Relaxed surfaces of ScNbO4 (I-4)

Miller indices refer to the conventional cell with roughly a = 9.6 Å, c = 6.3 Å. A slab's termination, or an adsorbate's site, needn't be the most stable one. Unless it was free, the lattice is the bulk crystal's, which may come from another functional.

A (110) slab with H added as an adsorbate (HNb8O32Sc8), relaxed in r2SCAN with the first 36 atoms held:
49
Lattice="6.2795 0 0 3.1398 6.7539 0 0 0 27.7521" pbc="T T F"
O 4.011 1.611 6.085
O 6.954 1.78 6.203
Nb 5.424 1.687 7.206
Sc 2.368 1.691 7.31
O 2.467 3.858 7.324
O 5.364 6.296 7.378
O 5.399 3.768 7.453
O 8.76 6.388 7.458
Sc 7.071 5.1 7.722
Nb 3.922 5.048 7.785
O 3.992 1.65 8.725
O 7.057 1.751 8.824
O 3.89 4.998 9.625
O 7.148 5.119 9.682
Sc 3.929 1.667 10.732
Nb 7.039 1.652 10.666
O 5.609 0.314 10.889
O 2.25 0.401 10.874
O 2.281 3.057 10.888
O 5.603 2.953 10.956
Sc 5.507 5.056 11.039
Nb 8.582 5.011 11.144
O 3.819 5.042 12.268
O 7.152 5.104 12.328
O 0.873 1.65 12.924
O 3.819 1.712 12.984
Nb 2.303 1.743 14.108
Sc 5.507 1.698 14.213
O 5.603 3.801 14.296
O 2.281 3.697 14.364
O 5.609 6.44 14.363
O 8.529 6.353 14.378
Sc 3.929 5.087 14.52
Nb 7.039 5.102 14.586
O 0.869 1.635 15.57
O 3.89 1.756 15.627
O 7.033 5.036 16.517
O 3.962 5.104 16.548
Sc 0.803 1.697 17.504
Nb 3.928 1.715 17.481
O 2.475 0.354 17.796
O 5.417 3.048 17.783
O 5.392 0.474 17.894
Sc 2.37 5.085 17.904
Nb 5.352 5.09 17.93
O 2.468 2.93 17.962
O 7.005 5.002 19.208
O 4.015 5.174 19.151
H 6.95 4.963 20.162
